Relaxed structures from a DFT study of the (113)[1-10] symmetric tilt grain boundary in C11b WSi2

They can include metastable forms and reference structures, such as a clean host or a free molecule. Learned potentials proposed many of the starting structures, and made any amorphous part.

One form of the boundary (56 Si and 28 W atoms), relaxed in r2SCAN:
84
Lattice="4.5419 0 0 -2.2709 10.3592 0 0 0 24.9141" pbc="T T T"
Si 0 2.46 0.443
W 2.271 5.921 0.382
Si 0 9.385 0.395
W 2.271 1.483 1.298
Si 0 4.961 1.277
Si 2.271 8.404 1.28
Si 0 0.501 2.121
Si 2.271 3.931 2.09
W 0 7.43 2.1
Si 2.271 6.441 2.952
Si 0 9.886 3.022
W 0 2.937 3.051
Si 0 5.442 3.8
W 2.271 8.869 3.808
Si 2.271 2.017 3.994
W 2.271 4.484 4.53
Si 0 0.911 4.631
Si 0 7.941 4.615
Si 0 3.719 5.784
Si 2.271 6.981 5.784
W 0 10.305 5.784
Si 0 0.911 6.937
W 2.271 4.484 7.038
Si 0 7.941 6.953
Si 2.271 2.017 7.574
Si 0 5.442 7.769
W 2.271 8.869 7.76
W 0 2.937 8.518
Si 0 9.886 8.547
Si 2.271 6.441 8.616
Si 0 0.501 9.447
Si 2.271 3.931 9.478
W 0 7.43 9.468
W 2.271 1.483 10.271
Si 0 4.961 10.291
Si 2.271 8.404 10.288
Si 0 2.46 11.125
W 2.271 5.921 11.186
Si 0 9.385 11.173
W 0 0 12.013
Si 2.271 3.454 12.013
Si 0 6.905 12.012
W 0 4.438 12.839
Si 2.271 0.974 12.852
Si 2.271 7.899 12.9
Si 0 1.956 13.737
Si 2.271 5.399 13.734
W 0 8.876 13.755
Si 0 6.428 14.547
W 2.271 2.929 14.557
Si 2.271 9.858 14.578
Si 0 3.918 15.409
Si 2.271 0.473 15.479
W 2.271 7.422 15.508
W 0 1.49 16.265
Si 2.271 4.917 16.257
Si 0 8.342 16.451
W 0 5.875 16.987
Si 2.271 2.418 17.072
Si 2.271 9.448 17.088
W 2.271 0.054 18.241
Si 0 3.378 18.241
Si 2.271 6.64 18.241
Si 2.271 2.418 19.41
Si 2.271 9.448 19.394
W 0 5.875 19.496
Si 0 8.342 20.031
W 0 1.49 20.217
Si 2.271 4.917 20.226
Si 2.271 0.473 21.004
W 2.271 7.422 20.975
Si 0 3.918 21.073
W 2.271 2.929 21.925
Si 0 6.428 21.935
Si 2.271 9.858 21.904
Si 0 1.956 22.745
Si 2.271 5.399 22.748
W 0 8.876 22.728
Si 2.271 0.974 23.63
W 0 4.438 23.643
Si 2.271 7.899 23.582
W 0 0 24.47
Si 2.271 3.454 24.47
Si 0 6.905 24.47

One form of the boundary (56 Si and 28 W atoms), relaxed in r2SCAN:
84
Lattice="4.5419 0 0 -2.2709 10.3592 0 0 0 24.5418" pbc="T T T"
Si 0 2.358 0.429
W 2.271 5.812 0.425
Si 0 9.274 0.426
W 2.271 1.38 1.303
Si 0 4.833 1.279
Si 2.271 8.284 1.318
Si 0 0.385 2.106
Si 2.271 3.818 2.14
W 0 7.298 2.13
W 0 2.84 2.999
Si 2.271 6.311 3
Si 0 9.783 3.035
W 2.271 8.779 3.836
Si 0 5.336 3.879
Si 2.271 1.934 3.969
Si 0 0.825 4.566
Si 0 7.795 4.629
W 2.271 4.404 4.673
Si 0 3.36 5.567
Si 2.271 6.898 5.697
W 0 10.283 5.715
W 0 5.7 6.459
Si 0 1.051 6.816
Si 0 8.11 6.931
Si 2.271 4.474 7.113
Si 2.271 2.027 7.503
W 2.271 9.062 7.66
Si 2.271 6.585 8.327
W 0 3.066 8.392
Si 0 10 8.454
Si 0 0.616 9.31
W 0 7.537 9.298
Si 2.271 4.014 9.419
Si 0 5.093 10.036
W 2.271 1.612 10.115
Si 2.271 8.514 10.122
Si 0 2.593 10.986
W 2.271 6.028 10.973
Si 0 9.471 11.022
Si 0 6.998 11.835
W 0 0.124 11.853
Si 2.271 3.574 11.884
Si 2.271 1.085 12.697
W 0 4.547 12.696
Si 2.271 8.002 12.699
Si 2.271 5.526 13.55
Si 0 2.075 13.589
W 0 8.979 13.574
W 2.271 3.062 14.401
Si 0 6.541 14.411
Si 2.271 9.974 14.377
Si 2.271 0.576 15.306
Si 0 4.048 15.271
W 2.271 7.519 15.27
W 0 1.58 16.107
Si 2.271 5.023 16.15
Si 0 8.425 16.24
Si 2.271 9.534 16.837
Si 2.271 2.564 16.9
W 0 5.955 16.944
Si 2.271 6.999 17.838
W 2.271 0.076 17.986
Si 0 3.461 17.968
W 2.271 4.66 18.73
Si 2.271 9.308 19.087
Si 2.271 2.249 19.202
Si 0 5.885 19.384
Si 0 8.332 19.774
W 0 1.297 19.931
Si 0 3.774 20.598
Si 2.271 0.359 20.725
W 2.271 7.293 20.663
W 2.271 2.823 21.569
Si 2.271 9.743 21.581
Si 0 6.345 21.689
Si 2.271 5.266 22.307
Si 0 1.846 22.393
W 0 8.747 22.386
W 0 4.331 23.244
Si 2.271 0.888 23.293
Si 2.271 7.766 23.257
Si 2.271 3.361 24.106
W 2.271 10.235 24.124
Si 0 6.786 24.155

One form of the boundary (56 Si and 28 W atoms), relaxed in r2SCAN:
84
Lattice="4.5419 0 0 -2.2709 10.3592 0 0 0 24.8257" pbc="T T T"
Si 0.48 0.298 0.431
W 0.481 7.185 0.437
Si 2.748 3.721 0.468
W 0.477 2.749 1.294
Si 2.758 6.204 1.314
Si 0.484 9.668 1.299
W -1.785 8.675 2.114
Si 2.752 1.8 2.203
Si 0.477 5.195 2.197
Si 0.501 7.677 2.95
Si 0.473 0.784 3
W 2.748 4.251 3.036
Si 2.76 6.765 3.9
W 0.473 10.118 3.855
Si 0.478 3.233 4.007
Si -1.895 9.188 4.677
W 0.525 5.729 4.789
Si 2.744 2.215 4.886
Si 0.088 8.097 5.39
W 0.514 1.182 5.506
Si 2.809 4.761 5.514
Si -0.297 10.046 6.827
Si 1.849 6.794 6.891
W -0.525 3.205 6.959
Si 3.996 0.749 7.733
Si 1.718 4.114 7.688
W -0.45 7.606 7.773
W 1.801 1.704 8.582
Si -0.476 5.147 8.605
Si 1.825 8.612 8.559
Si -0.498 2.696 9.434
W 1.788 6.13 9.417
Si -0.477 9.597 9.416
W 4.057 0.221 10.27
Si 1.792 3.685 10.284
Si -0.479 7.114 10.305
Si 1.785 1.203 11.11
Si 1.788 8.118 11.141
W -0.48 4.66 11.171
Si 4.06 2.194 11.994
Si 1.792 5.633 12.008
W -0.48 9.094 12.001
W 1.79 3.174 12.85
Si 1.791 10.061 12.844
Si -0.477 6.638 12.881
Si 1.787 0.691 13.712
Si -0.487 4.155 13.727
W 1.794 7.611 13.707
W 4.056 1.684 14.527
Si 1.794 5.164 14.61
Si -0.481 8.559 14.616
Si 1.77 2.682 15.363
W -0.478 6.108 15.449
Si 1.798 9.575 15.413
W 1.798 0.241 16.268
Si -0.489 3.594 16.313
Si 1.793 7.126 16.42
Si 4.166 1.171 17.09
W 1.746 4.63 17.201
Si -0.473 8.144 17.299
Si 2.183 2.262 17.803
Si -0.538 5.598 17.927
W 1.757 9.177 17.919
Si 2.568 0.313 19.24
Si 0.422 3.565 19.304
W 2.796 7.154 19.372
Si 0.553 6.245 20.101
Si -1.725 9.61 20.146
W 2.721 2.753 20.186
Si 0.446 1.748 20.972
Si 2.747 5.213 21.018
W 0.47 8.655 20.995
Si 2.748 0.762 21.829
W 0.483 4.229 21.83
Si 2.769 7.663 21.847
Si 2.75 3.245 22.718
Si 0.479 6.674 22.697
W -1.786 10.138 22.683
Si 0.486 9.156 23.523
Si 0.483 2.241 23.554
W 2.75 5.699 23.583
W 2.751 1.265 24.414
Si 0.479 4.726 24.421
Si -1.789 8.165 24.407

One form of the boundary (116 Si and 58 W atoms), relaxed in r2SCAN:
174
Lattice="9.0838 0 0 2.2709 10.3592 0 0 0 25.703" pbc="T T T"
Si 1.064 2.111 0.18
Si 5.607 2.093 0.179
Si 3.331 5.561 0.223
Si 7.881 5.556 0.215
W 5.599 9.005 0.177
W 10.143 8.995 0.214
Si 3.333 1.104 1.048
Si 7.88 1.1 1.063
W 1.069 4.578 1.052
W 5.604 4.574 1.074
Si 3.324 8.042 1.058
Si 7.874 8.048 1.084
W 1.053 0.145 1.894
W 5.609 0.147 1.88
Si 3.33 3.576 1.851
Si 7.891 3.58 1.851
Si 5.606 7.027 1.899
Si 10.129 7.053 1.981
Si 5.592 9.533 2.711
Si 1.074 2.588 2.756
Si 5.616 2.575 2.752
W 7.886 6.043 2.843
W 3.314 6.066 2.848
Si 10.133 9.516 2.773
W 3.354 1.61 3.625
W 7.896 1.602 3.64
Si 5.61 5.109 3.742
Si 10.156 5.095 3.698
Si 3.302 8.588 3.659
Si 7.849 8.662 3.781
Si 3.386 4.002 4.252
Si 7.876 3.995 4.252
W 5.584 7.606 4.338
Si 5.624 0.649 4.539
W 10.094 7.588 4.527
Si 1.087 0.691 4.623
Si 5.683 9.917 5.217
W 5.658 3.012 5.31
W 1.132 3.087 5.271
Si 10.135 9.923 5.296
Si 7.705 6.651 5.406
Si 3.238 6.704 5.454
W 3.416 9.116 6.246
Si 3.318 3.809 6.481
Si 8.055 3.8 6.472
Si 10.243 5.419 6.52
Si 5.344 7.255 6.698
W 3.357 1.378 6.943
W 8.134 1.387 6.967
Si 8.799 8.036 7.019
Si 5.726 4.764 7.125
Si 5.73 2.188 7.774
Si 1.211 2.354 7.849
W 3.498 5.834 7.922
W 7.992 5.784 7.94
Si 5.713 9.325 7.899
Si 10.48 9.319 7.929
Si 10.312 6.759 8.713
Si 3.451 3.332 8.827
Si 8.039 3.317 8.827
W 8.049 10.194 8.762
Si 5.799 6.766 8.913
W 3.511 10.298 8.859
Si 3.516 0.859 9.6
Si 8.022 0.856 9.596
W 5.739 4.309 9.618
Si 3.47 7.832 9.573
Si 8.03 7.784 9.623
W 1.198 4.315 9.675
Si 5.76 1.832 10.436
Si 1.211 1.857 10.495
Si 3.46 5.314 10.489
Si 8.028 5.296 10.503
W 5.755 8.756 10.491
W 10.3 8.757 10.487
W 3.503 2.841 11.347
W 8.002 2.835 11.35
Si 10.29 6.302 11.333
Si 3.484 9.748 11.34
Si 8.025 9.748 11.283
Si 5.738 6.284 11.387
Si 3.485 0.379 12.202
Si 8.025 0.367 12.206
Si 1.213 3.819 12.18
Si 5.749 3.804 12.192
W 3.482 7.276 12.191
W 8.014 7.272 12.195
W 5.756 1.354 13.029
Si 10.291 8.249 13.032
Si 5.748 8.266 13.031
W 1.212 1.364 13.066
Si 3.474 4.804 13.066
Si 8.024 4.798 13.074
Si 3.48 2.312 13.936
Si 8.03 2.317 13.91
W 5.75 5.785 13.925
W 10.286 5.781 13.903
Si 3.475 9.26 13.914
Si 8.022 9.256 13.899
Si 3.464 6.779 14.702
Si 8.025 6.783 14.703
W 5.746 10.213 14.731
W 10.302 10.214 14.745
Si 1.226 3.306 14.833
Si 5.749 3.333 14.75
Si 1.222 0.843 15.625
Si 5.763 0.826 15.563
Si 5.738 7.784 15.603
Si 10.28 7.771 15.607
W 3.469 4.316 15.695
W 8.041 4.293 15.7
Si 8.053 1.771 16.511
Si 1.199 5.264 16.549
W 8 8.75 16.477
W 3.459 8.758 16.491
Si 3.505 1.697 16.633
Si 5.744 5.25 16.594
Si 3.478 6.364 17.103
Si 7.968 6.357 17.103
W 5.77 2.754 17.189
W 1.261 2.771 17.378
Si 5.731 9.71 17.391
Si 10.268 9.668 17.475
Si 1.22 0.436 18.148
Si 5.672 0.442 18.069
W 10.222 7.272 18.123
W 5.697 7.347 18.162
Si 3.65 3.709 18.257
Si 8.116 3.656 18.306
W 7.939 1.243 19.098
Si 3.3 6.559 19.323
Si 8.037 6.551 19.333
Si 1.112 4.94 19.371
Si 6.01 3.104 19.55
W 3.221 8.972 19.819
W 7.997 8.982 19.795
Si 2.556 2.323 19.871
Si 5.628 5.595 19.977
Si 5.625 8.171 20.625
Si 10.144 8.005 20.701
Si 0.874 1.04 20.781
Si 5.642 1.034 20.751
W 7.857 4.525 20.773
W 3.363 4.575 20.792
W 3.306 0.165 21.614
Si 1.043 3.6 21.564
W 7.844 0.061 21.711
Si 3.316 7.042 21.678
Si 7.904 7.027 21.679
Si 5.556 3.594 21.764
Si 7.885 2.527 22.425
Si 3.333 9.503 22.448
Si 3.325 2.575 22.474
W 5.616 6.05 22.469
W 10.157 6.044 22.526
Si 7.839 9.5 22.452
W 1.055 1.602 23.338
W 5.6 1.603 23.343
Si 7.894 5.045 23.34
Si 5.595 8.528 23.288
Si 10.143 8.502 23.346
Si 3.326 5.063 23.355
Si 3.33 0.611 24.134
Si 7.87 0.612 24.192
Si 1.065 4.057 24.185
Si 5.617 4.075 24.239
W 3.352 7.524 24.201
W 7.852 7.518 24.199
W 3.341 3.087 25.046
W 7.872 3.083 25.043
Si 10.142 6.54 25.031
Si 5.606 6.555 25.044
Si 3.329 9.992 25.058
Si 7.87 9.98 25.054

The cleaved cell (56 Si and 28 W atoms), relaxed in r2SCAN:
84
Lattice="4.5419 0 0 -2.2709 10.3592 0 0 0 37.9141" pbc="T T F"
Si 2.465 6.754 6.401
Si 0.031 7.954 7.122
W 2.279 4.458 7.242
Si 0.013 5.459 7.739
Si 2.265 2.017 7.914
W 2.277 8.806 7.996
Si 0.003 9.982 8.538
W -0.004 3.047 8.779
Si 2.271 6.418 8.823
Si 0.004 0.571 9.463
W 0.005 7.414 9.634
Si 2.27 3.961 9.662
Si 0 4.974 10.445
W 2.273 1.518 10.475
Si 2.276 8.438 10.456
Si 0.001 2.48 11.287
Si 0.002 9.429 11.277
W 2.273 5.958 11.356
W 0.002 0.027 12.183
Si 2.272 3.476 12.182
Si 0.002 6.943 12.175
Si 2.272 0.998 13.025
W 0.001 4.477 13.014
Si 2.273 7.935 13.061
Si 0.001 1.987 13.903
Si 2.272 5.428 13.906
W 0.001 8.91 13.926
W 2.272 2.965 14.737
Si 0.001 6.463 14.712
Si 2.272 9.896 14.735
Si 2.271 0.506 15.647
Si 0 3.954 15.577
W 2.272 7.456 15.677
W 0 1.522 16.438
Si 2.271 4.956 16.423
Si 0.001 8.382 16.607
Si 2.271 2.448 17.243
W 0 5.913 17.156
Si 2.271 9.484 17.254
W 2.27 0.083 18.412
Si -0.002 3.406 18.417
Si 2.27 6.663 18.412
Si 2.269 2.439 19.582
Si 2.269 9.471 19.558
W -0.002 5.894 19.665
Si -0.002 8.364 20.199
W -0.002 1.509 20.384
Si 2.269 4.939 20.399
W 2.269 7.44 21.144
Si 2.269 0.492 21.17
Si -0.002 3.94 21.249
W 2.268 2.951 22.09
Si -0.003 6.443 22.108
Si 2.268 9.873 22.07
Si -0.003 1.973 22.91
Si 2.268 5.414 22.932
W -0.003 8.888 22.888
Si 2.268 0.991 23.787
W -0.003 4.461 23.814
Si 2.268 7.907 23.756
W 4.539 0.007 24.626
Si 2.268 3.473 24.653
Si -0.003 6.911 24.651
Si -0.003 2.467 25.503
W 2.268 5.936 25.498
Si -0.003 9.382 25.464
W 2.267 1.494 26.341
Si -0.004 4.954 26.399
Si 2.267 8.389 26.358
Si -0.004 0.504 27.211
Si 2.267 3.954 27.236
W -0.004 7.431 27.178
Si -0.004 9.86 28.037
W -0.004 2.938 28.052
Si 2.267 6.433 28.162
W 2.267 8.908 28.875
Si 2.267 1.988 29.014
Si -0.004 5.545 29.069
Si -0.004 1.046 29.737
W 2.267 4.373 29.696
Si -0.003 7.86 29.747
W -0.004 10.263 30.504
Si -0.004 3.777 30.622
Si 2.267 9.938 31.513

The cleaved cell (56 Si and 28 W atoms), relaxed in r2SCAN:
84
Lattice="4.5419 0 0 -2.2709 10.3592 0 0 0 37.9141" pbc="T T F"
Si -0.003 4.033 6.27
Si -0.003 8.232 7.16
W 2.268 4.358 7.277
Si 2.27 1.951 8.033
Si -0.003 5.504 8.043
W 2.268 8.826 8.09
Si -0.002 9.991 8.722
Si 2.269 6.442 8.771
W -0.002 3.002 8.898
Si -0.002 0.525 9.619
Si 2.269 3.952 9.74
W -0.003 7.393 9.734
W 2.268 1.52 10.6
Si -0.002 4.954 10.564
Si 2.268 8.408 10.551
Si -0.003 2.479 11.416
W 2.268 5.954 11.442
Si -0.003 9.406 11.403
W -0.003 0.017 12.285
Si 2.268 3.478 12.292
Si -0.003 6.93 12.274
Si 2.268 0.993 13.139
W -0.003 4.471 13.123
Si 2.268 7.921 13.16
Si -0.003 1.982 14.014
Si 2.268 5.429 14
W -0.003 8.903 14.028
W 2.268 2.959 14.841
Si -0.003 6.457 14.816
Si 2.268 9.885 14.843
Si -0.003 3.948 15.685
Si 2.268 0.499 15.754
W 2.268 7.452 15.781
W -0.003 1.516 16.543
Si 2.268 4.951 16.526
Si -0.003 8.374 16.713
Si 2.268 2.442 17.346
W -0.003 5.908 17.258
Si 2.268 9.476 17.358
W 2.269 0.075 18.511
Si -0.005 3.402 18.522
Si 2.268 6.663 18.511
Si 2.268 2.432 19.682
Si 2.268 9.463 19.661
W -0.003 5.888 19.767
Si -0.002 8.358 20.301
W -0.003 1.5 20.484
Si 2.268 4.934 20.496
W 2.269 7.434 21.243
Si 2.268 0.484 21.272
Si -0.003 3.931 21.345
W 2.268 2.941 22.189
Si -0.003 6.439 22.209
Si 2.268 9.868 22.174
Si -0.003 1.964 23.013
Si 2.268 5.407 23.019
W -0.002 8.885 22.997
Si 2.268 0.981 23.892
W -0.003 4.45 23.907
Si 2.268 7.906 23.857
W 4.54 0.002 24.734
Si 2.268 3.461 24.737
Si -0.003 6.914 24.756
Si -0.001 2.465 25.622
W 2.268 5.934 25.57
Si -0.005 9.385 25.584
W 2.269 1.48 26.454
Si -0.006 4.951 26.466
Si 2.264 8.4 26.465
Si -0.001 0.514 27.323
Si 2.268 3.942 27.282
W -0.002 7.418 27.318
W -0.003 2.987 28.138
Si 2.248 6.399 28.115
Si -0.003 9.877 28.187
W 2.267 8.86 29.004
Si 2.273 2.004 29.126
Si 0.005 5.396 29.088
W 2.259 4.451 29.715
Si 0.005 1.016 29.828
Si 0.036 7.968 29.937
Si 2.604 6.734 30.514
W 0.001 10.326 30.642
Si 2.278 9.929 31.644
